Relaxed structures from a DFT study of Mg on Ga's site at the Ga core of the 30° Shockley partial in GaAs (F-43m)

They can include metastable forms and reference structures, such as a clean host or a free molecule. Learned potentials proposed many of the starting structures, and made any amorphous part.

The defect in the perfect supercell (As288Ga287Mg), relaxed in r2SCAN:
576
Lattice="20.8284 -19.6372 0 20.8284 19.6372 0 0 0 16.0337" pbc="T T T"
As 20.827 -17.183 0
Ga 23.14 -16.366 0.001
As 16.2 -13.906 0.001
As 23.139 -13.911 0.001
Ga 18.514 -13.09 0.001
Ga 25.453 -13.093 0.001
As 11.571 -10.634 0
As 18.513 -10.635 0.001
As 25.451 -10.639 0.002
Ga 13.885 -9.818 0
Ga 20.827 -9.819 0.001
Ga 27.766 -9.82 -0.001
As 13.885 -7.362 0
As 20.825 -7.364 0.001
As 27.744 -7.365 0.015
Ga 9.257 -6.544 0
Ga 16.199 -6.545 0
Ga 23.139 -6.547 0.001
As 9.257 -4.089 0
As 16.201 -4.09 0
As 23.144 -4.092 0
Ga 4.626 -3.273 0
Ga 11.571 -3.271 0
Ga 18.516 -3.274 0
Ga 25.461 -3.277 -0.001
As 4.628 -0.818 0
As 11.572 -0.816 0
As 18.516 -0.819 0
As 25.46 -0.821 0
As 32.392 -0.793 0.013
As 39.342 -0.819 -0.001
Ga 6.942 0.001 0.001
Ga 13.886 0.003 0
Ga 20.831 -0.001 0
Ga 27.776 -0.004 -0.001
Ga 34.713 0.002 -0.001
As 6.943 2.455 0
As 13.886 2.457 -0.001
As 20.83 2.454 0
As 27.773 2.453 0
As 34.715 2.461 0.001
Ga 9.257 3.276 0.001
Ga 16.201 3.274 -0.001
Ga 23.145 3.272 0
Ga 30.085 3.275 0.001
Ga 37.028 3.275 0.001
As 9.258 5.729 0
As 16.201 5.727 -0.001
As 23.144 5.727 -0.001
As 30.085 5.731 0
Ga 18.513 6.548 0.001
Ga 25.457 6.545 0
Ga 32.399 6.546 0
Ga 11.572 6.559 0
As 18.513 9.002 -0.001
As 25.458 9.001 -0.001
Ga 13.902 9.825 0.028
Ga 20.826 9.82 0
Ga 27.77 9.82 0
As 20.831 12.275 -0.001
As 27.773 12.275 -0.001
Ga 16.201 13.071 0.029
Ga 23.142 13.091 -0.001
As 23.142 15.547 -0.001
Ga 18.501 16.358 -0.002
Ga 20.825 19.635 0.001
As 13.928 12.245 0.062
Ga 19.669 -16.366 2.004
As 19.669 -13.91 2.005
As 26.614 -13.909 2.004
Ga 15.042 -13.09 2.005
Ga 21.983 -13.093 2.005
As 15.042 -10.634 2.005
As 21.982 -10.638 2.006
As 28.93 -10.634 2.003
Ga 10.413 -9.818 2.004
Ga 17.356 -9.818 2.005
Ga 24.296 -9.821 2.006
As 10.415 -7.362 2.003
As 17.355 -7.362 2.005
As 24.285 -7.365 2.01
As 31.248 -7.359 1.994
Ga 33.585 -6.568 2.01
Ga 12.728 -6.544 2.004
Ga 19.669 -6.546 2.005
Ga 26.597 -6.549 2.012
As 5.786 -4.089 2.004
As 12.729 -4.089 2.004
As 19.672 -4.092 2.004
As 26.615 -4.092 2.005
As 33.554 -4.099 1.994
Ga 8.099 -3.272 2.004
Ga 15.043 -3.272 2.004
Ga 21.988 -3.275 2.005
Ga 28.936 -3.281 1.997
Ga 35.867 -3.282 1.996
As 1.158 -0.818 2.004
As 8.1 -0.817 2.004
As 15.044 -0.816 2.004
As 21.988 -0.819 2.004
As 28.93 -0.82 2.005
As 35.87 -0.821 2.002
Ga 3.47 0 2.005
Ga 10.414 0.001 2.005
Ga 17.359 -0.001 2.004
Ga 24.303 -0.003 2.004
Ga 31.239 0.014 2.011
Ga 38.182 -0.004 2.002
As 3.471 2.455 2.005
As 10.415 2.456 2.005
As 17.359 2.453 2.003
As 24.302 2.453 2.004
As 31.239 2.467 2.009
As 38.184 2.454 2.004
Ga 5.785 3.274 2.005
Ga 12.728 3.276 2.004
Ga 19.673 3.273 2.004
Ga 26.616 3.271 2.004
Ga 33.556 3.275 2.006
As 12.73 5.729 2.003
As 19.673 5.727 2.003
As 26.615 5.727 2.004
As 33.556 5.731 2.005
Ga 8.101 6.549 2.003
Ga 15.051 6.532 2.015
Ga 21.986 6.546 2.004
Ga 28.928 6.547 2.005
As 15.054 8.976 2.017
As 21.987 9.001 2.003
As 28.928 9.003 2.004
Ga 10.419 9.825 1.997
Ga 17.359 9.817 2.009
Ga 24.3 9.819 2.004
As 17.387 12.272 2.018
As 24.303 12.274 2.003
Ga 19.688 13.089 2.014
Ga 26.614 13.093 2.003
As 19.672 15.546 2.002
Ga 21.983 16.364 2.004
As 20.827 -17.183 4.008
Ga 23.141 -16.364 4.009
As 16.198 -13.91 4.009
As 23.142 -13.909 4.009
Ga 18.512 -13.092 4.009
Ga 25.457 -13.091 4.009
As 11.57 -10.634 4.009
As 18.512 -10.637 4.009
As 25.457 -10.636 4.009
Ga 13.884 -9.818 4.009
Ga 20.826 -9.819 4.01
Ga 27.773 -9.818 4.007
As 13.884 -7.362 4.008
As 20.822 -7.364 4.011
As 27.771 -7.363 4.008
Ga 30.092 -6.552 3.999
Ga 9.258 -6.544 4.008
Ga 16.197 -6.545 4.008
Ga 23.135 -6.547 4.013
As 9.258 -4.089 4.008
As 16.2 -4.09 4.008
As 23.143 -4.092 4.01
As 30.088 -4.093 4.006
As 37.027 -4.094 4.005
Ga 4.628 -3.271 4.009
Ga 11.571 -3.271 4.008
Ga 18.515 -3.274 4.008
Ga 25.46 -3.275 4.009
Ga 32.406 -3.281 3.998
As 4.629 -0.816 4.008
As 11.572 -0.817 4.009
As 18.516 -0.82 4.007
As 25.458 -0.819 4.009
As 32.399 -0.82 4.007
As 39.341 -0.82 4.007
Ga 6.943 0.002 4.009
Ga 13.886 0.001 4.009
Ga 20.831 -0.001 4.008
Ga 27.773 -0.004 4.008
Ga 34.713 -0.005 4.006
As 6.944 2.457 4.009
As 13.887 2.455 4.008
As 20.831 2.453 4.007
As 27.772 2.454 4.009
As 34.713 2.454 4.008
Ga 9.258 3.277 4.009
Ga 16.204 3.264 4.012
Ga 23.145 3.272 4.008
Ga 30.083 3.278 4.013
Ga 37.026 3.271 4.008
As 9.259 5.731 4.008
As 16.208 5.715 4.015
As 23.145 5.727 4.007
As 30.083 5.734 4.01
Ga 18.518 6.543 4.011
Ga 25.458 6.545 4.008
Ga 32.398 6.547 4.01
Ga 11.574 6.55 4.008
As 11.574 9.004 4.006
As 18.521 8.997 4.01
As 25.459 9.001 4.007
Ga 13.892 9.816 4.009
Ga 20.833 9.817 4.01
Ga 27.771 9.821 4.008
As 13.89 12.271 4.025
As 20.845 12.272 4.015
As 27.774 12.276 4.007
Ga 16.204 13.085 4.009
Ga 23.153 13.092 4.012
As 23.145 15.547 4.008
Ga 18.511 16.36 4.007
Ga 20.826 19.635 4.008
Ga 19.669 -16.366 6.013
As 19.67 -13.91 6.013
As 26.615 -13.908 6.013
Ga 15.041 -13.092 6.013
Ga 21.984 -13.092 6.013
As 15.04 -10.636 6.013
As 21.985 -10.637 6.013
As 28.931 -10.634 6.013
Ga 10.413 -9.816 6.013
Ga 17.354 -9.819 6.013
Ga 24.3 -9.818 6.013
As 10.414 -7.361 6.013
As 17.351 -7.363 6.013
As 24.299 -7.364 6.013
As 31.243 -7.361 6.012
Ga 33.562 -6.551 6.013
Ga 12.727 -6.544 6.013
Ga 19.664 -6.546 6.013
Ga 26.617 -6.549 6.013
As 5.788 -4.089 6.012
As 12.729 -4.089 6.013
As 19.671 -4.091 6.013
As 26.617 -4.092 6.013
As 33.555 -4.092 6.011
Ga 8.1 -3.271 6.013
Ga 15.043 -3.272 6.013
Ga 21.986 -3.273 6.013
Ga 28.935 -3.279 6.013
Ga 35.87 -3.28 6.012
As 1.157 -0.818 6.012
As 8.101 -0.816 6.013
As 15.044 -0.818 6.013
As 21.986 -0.818 6.013
As 28.93 -0.821 6.012
As 35.87 -0.821 6.012
Ga 3.47 0.001 6.013
Ga 10.415 0.003 6.013
Ga 17.36 -0.006 6.013
Ga 24.301 -0.001 6.013
Ga 31.245 -0.005 6.012
Ga 38.183 -0.004 6.012
As 17.363 2.446 6.013
As 3.472 2.456 6.013
As 10.415 2.457 6.013
As 24.3 2.455 6.013
As 31.241 2.454 6.012
As 38.184 2.453 6.012
Ga 5.785 3.275 6.013
Ga 12.73 3.275 6.013
Ga 19.675 3.27 6.013
Ga 26.614 3.272 6.013
Ga 33.555 3.271 6.013
As 12.73 5.729 6.013
As 19.677 5.724 6.013
As 26.614 5.728 6.013
As 33.555 5.728 6.013
Ga 8.102 6.549 6.013
Ga 15.047 6.542 6.014
Ga 21.99 6.544 6.013
Ga 28.926 6.551 6.013
As 15.048 8.995 6.013
As 21.992 8.998 6.013
As 28.927 9.006 6.013
Ga 10.42 9.821 6.013
Ga 17.36 9.816 6.013
Ga 24.304 9.818 6.013
As 17.365 12.272 6.012
As 24.312 12.273 6.013
Ga 19.677 13.09 6.013
Ga 26.621 13.094 6.013
As 19.672 15.546 6.012
Ga 21.985 16.363 6.013
As 20.828 -17.183 8.017
Ga 23.141 -16.364 8.017
As 16.198 -13.91 8.016
As 23.142 -13.909 8.017
Ga 18.512 -13.092 8.017
Ga 25.457 -13.09 8.018
As 11.57 -10.634 8.017
As 18.511 -10.637 8.016
As 25.457 -10.636 8.017
Ga 13.884 -9.817 8.017
Ga 20.826 -9.819 8.016
Ga 27.774 -9.817 8.019
As 13.884 -7.362 8.017
As 20.822 -7.364 8.014
As 27.772 -7.363 8.018
Ga 30.093 -6.552 8.026
Ga 9.258 -6.544 8.018
Ga 16.197 -6.545 8.018
Ga 23.135 -6.547 8.013
As 9.258 -4.089 8.017
As 16.2 -4.09 8.017
As 23.143 -4.091 8.016
As 30.088 -4.093 8.019
As 37.027 -4.093 8.018
Ga 4.629 -3.271 8.017
Ga 11.571 -3.271 8.017
Ga 18.515 -3.274 8.018
Ga 25.46 -3.275 8.017
Ga 32.407 -3.281 8.025
As 4.63 -0.816 8.016
As 11.572 -0.817 8.017
As 18.516 -0.82 8.019
As 25.458 -0.819 8.016
As 32.399 -0.82 8.017
As 39.341 -0.82 8.017
Ga 6.943 0.002 8.017
Ga 13.886 0.001 8.017
Ga 20.831 -0.001 8.018
Ga 27.773 -0.004 8.017
Ga 34.713 -0.005 8.018
As 6.944 2.457 8.017
As 13.887 2.455 8.017
As 20.831 2.453 8.018
As 27.772 2.454 8.016
As 34.713 2.454 8.016
Ga 9.258 3.277 8.017
Ga 16.204 3.265 8.015
Ga 23.145 3.272 8.018
Ga 30.083 3.279 8.012
Ga 37.026 3.271 8.017
As 9.259 5.731 8.018
As 16.208 5.716 8.011
As 23.145 5.727 8.018
As 30.083 5.734 8.014
Ga 18.519 6.543 8.016
Ga 25.458 6.545 8.018
Ga 32.398 6.547 8.016
Ga 11.574 6.55 8.018
As 11.574 9.004 8.019
As 18.521 8.997 8.015
As 25.459 9.001 8.018
Ga 13.892 9.816 8.017
Ga 20.833 9.817 8.016
Ga 27.771 9.821 8.018
As 13.889 12.272 8
As 20.845 12.272 8.01
As 27.774 12.276 8.018
Ga 16.204 13.086 8.016
Ga 23.153 13.092 8.014
As 23.145 15.547 8.016
Ga 18.512 16.36 8.018
Ga 20.826 19.636 8.017
Ga 19.669 -16.366 10.021
As 19.669 -13.91 10.02
As 26.614 -13.908 10.021
Ga 15.042 -13.09 10.021
Ga 21.983 -13.092 10.021
As 15.042 -10.634 10.021
As 21.982 -10.638 10.02
As 28.931 -10.634 10.023
Ga 10.413 -9.817 10.021
Ga 17.356 -9.818 10.021
Ga 24.296 -9.82 10.021
As 10.415 -7.362 10.022
As 17.355 -7.362 10.021
As 24.285 -7.365 10.015
As 31.248 -7.358 10.031
Ga 33.583 -6.567 10.016
Ga 12.728 -6.544 10.022
Ga 19.669 -6.546 10.021
Ga 26.596 -6.549 10.013
As 5.786 -4.089 10.021
As 12.729 -4.089 10.021
As 19.672 -4.092 10.021
As 26.616 -4.092 10.02
As 33.554 -4.098 10.03
Ga 8.099 -3.272 10.021
Ga 15.043 -3.271 10.022
Ga 21.988 -3.275 10.022
Ga 28.937 -3.281 10.03
Ga 35.867 -3.282 10.028
As 1.158 -0.817 10.02
As 8.1 -0.817 10.021
As 15.044 -0.816 10.022
As 21.988 -0.819 10.022
As 28.93 -0.82 10.019
As 35.87 -0.821 10.022
Ga 3.471 0.001 10.021
Ga 10.414 0.001 10.021
Ga 17.359 -0.001 10.023
Ga 24.303 -0.002 10.022
Ga 31.239 0.015 10.013
Ga 38.182 -0.004 10.023
As 3.472 2.456 10.021
As 10.415 2.456 10.021
As 17.359 2.454 10.023
As 24.302 2.453 10.022
As 31.239 2.469 10.015
As 38.184 2.454 10.021
Ga 5.785 3.275 10.021
Ga 12.728 3.275 10.022
Ga 19.673 3.273 10.022
Ga 26.616 3.271 10.022
Ga 33.556 3.275 10.02
As 12.73 5.729 10.023
As 19.673 5.727 10.022
As 26.615 5.728 10.021
As 33.556 5.732 10.02
Ga 8.101 6.55 10.024
Ga 15.05 6.532 10.013
Ga 21.986 6.546 10.022
Ga 28.928 6.547 10.021
As 15.054 8.976 10.008
As 21.988 9.001 10.022
As 28.928 9.003 10.021
Ga 10.42 9.825 10.029
Ga 17.36 9.817 10.018
Ga 24.3 9.819 10.022
As 17.388 12.272 10.006
As 24.303 12.274 10.022
Ga 19.689 13.09 10.011
Ga 26.614 13.093 10.022
As 19.673 15.546 10.021
Ga 21.984 16.364 10.021
As 20.827 -17.183 12.025
Ga 23.14 -16.366 12.025
As 16.2 -13.906 12.024
As 23.14 -13.911 12.025
Ga 18.514 -13.09 12.025
Ga 25.453 -13.093 12.025
As 11.571 -10.634 12.025
As 18.513 -10.635 12.025
As 25.451 -10.639 12.024
Ga 13.885 -9.818 12.025
Ga 20.827 -9.819 12.025
Ga 27.766 -9.82 12.027
As 13.885 -7.362 12.025
As 20.825 -7.364 12.025
As 27.742 -7.365 12.01
Ga 30.058 -6.568 12.041
Ga 9.257 -6.544 12.026
Ga 16.199 -6.545 12.026
Ga 23.139 -6.547 12.026
As 9.257 -4.089 12.025
As 16.2 -4.09 12.025
As 23.144 -4.092 12.025
As 30.095 -4.099 12.026
As 37.023 -4.098 12.031
Ga 4.626 -3.272 12.025
Ga 11.571 -3.271 12.026
Ga 18.516 -3.274 12.026
Ga 25.461 -3.277 12.026
Ga 32.408 -3.244 12.039
As 4.628 -0.818 12.025
As 11.572 -0.816 12.025
As 18.516 -0.819 12.026
As 25.46 -0.82 12.025
As 32.392 -0.79 12.01
As 39.343 -0.819 12.025
Ga 6.942 0.001 12.025
Ga 13.886 0.003 12.026
Ga 20.831 -0.001 12.026
Ga 27.776 -0.004 12.026
Ga 34.713 0.003 12.026
As 6.943 2.455 12.025
As 13.886 2.457 12.026
As 20.831 2.454 12.026
As 27.773 2.454 12.025
As 34.715 2.461 12.023
Ga 9.257 3.276 12.025
Ga 16.201 3.274 12.027
Ga 23.145 3.272 12.026
Ga 30.085 3.275 12.025
Ga 37.028 3.276 12.025
As 9.258 5.729 12.026
As 16.201 5.727 12.027
As 23.144 5.728 12.026
As 30.085 5.732 12.025
Ga 18.513 6.548 12.026
Ga 25.457 6.546 12.026
Ga 32.399 6.547 12.025
Ga 11.572 6.559 12.026
As 11.576 9.01 12.033
As 18.514 9.002 12.027
As 25.458 9.001 12.026
Ga 13.903 9.824 11.999
Ga 20.826 9.82 12.025
Ga 27.77 9.82 12.026
As 13.929 12.245 11.961
As 20.831 12.275 12.027
As 27.773 12.275 12.026
Ga 16.201 13.071 11.996
Ga 23.142 13.091 12.026
As 23.142 15.547 12.025
Ga 18.502 16.358 12.025
Ga 20.826 19.635 12.024
Ga 19.675 -16.358 14.03
As 19.672 -13.904 14.029
As 26.603 -13.92 14.03
Ga 15.042 -13.091 14.03
Ga 21.986 -13.089 14.03
As 28.909 -10.661 14.03
As 15.042 -10.635 14.029
As 21.984 -10.635 14.03
Ga 10.413 -9.818 14.03
Ga 17.356 -9.818 14.03
Ga 24.298 -9.819 14.03
Ga 31.207 -9.811 14.03
As 10.415 -7.362 14.029
As 17.355 -7.362 14.03
As 24.294 -7.364 14.03
As 31.163 -7.391 14.028
Ga 26.61 -6.551 14.03
Ga 12.728 -6.545 14.03
Ga 19.67 -6.546 14.03
Mg 33.556 -6.543 14.029
As 5.786 -4.089 14.029
As 12.729 -4.089 14.029
As 19.672 -4.091 14.03
As 26.618 -4.093 14.029
As 33.557 -4.001 14.028
Ga 8.099 -3.271 14.03
Ga 15.043 -3.272 14.03
Ga 21.988 -3.275 14.03
Ga 28.939 -3.282 14.029
Ga 35.855 -3.244 14.028
As 1.154 -0.821 14.029
As 8.1 -0.816 14.03
As 15.044 -0.816 14.03
As 21.988 -0.819 14.03
As 28.932 -0.822 14.029
As 35.888 -0.791 14.029
Ga 3.467 -0.004 14.03
Ga 10.414 0.003 14.03
Ga 17.359 0 14.03
Ga 24.304 -0.003 14.03
Ga 31.245 0.002 14.03
Ga 38.194 0.015 14.029
As 3.466 2.45 14.03
As 10.415 2.458 14.03
As 17.359 2.454 14.03
As 24.302 2.453 14.029
As 31.241 2.461 14.029
As 38.192 2.468 14.029
Ga 5.779 3.266 14.03
Ga 12.729 3.28 14.03
Ga 19.673 3.274 14.03
Ga 26.616 3.271 14.03
Ga 33.556 3.274 14.029
As 12.729 5.734 14.03
As 19.672 5.729 14.03
As 26.615 5.728 14.03
As 33.556 5.73 14.029
Ga 8.086 6.532 14.03
Ga 21.985 6.547 14.03
Ga 28.928 6.547 14.03
Ga 15.043 6.559 14.031
As 15.037 9.009 14.03
As 21.986 9.002 14.029
As 28.928 9.003 14.029
Ga 17.349 9.825 14.03
Ga 24.299 9.819 14.03
As 17.349 12.278 14.029
As 24.302 12.274 14.029
Ga 19.659 13.087 14.03
Ga 26.614 13.093 14.03
As 19.668 15.544 14.029
Ga 21.979 16.361 14.029
Ga 30.06 -6.567 16.018
As 30.094 -4.099 16.032
As 37.022 -4.098 16.025
Ga 32.407 -3.247 16.019
As 11.575 9.01 16.026
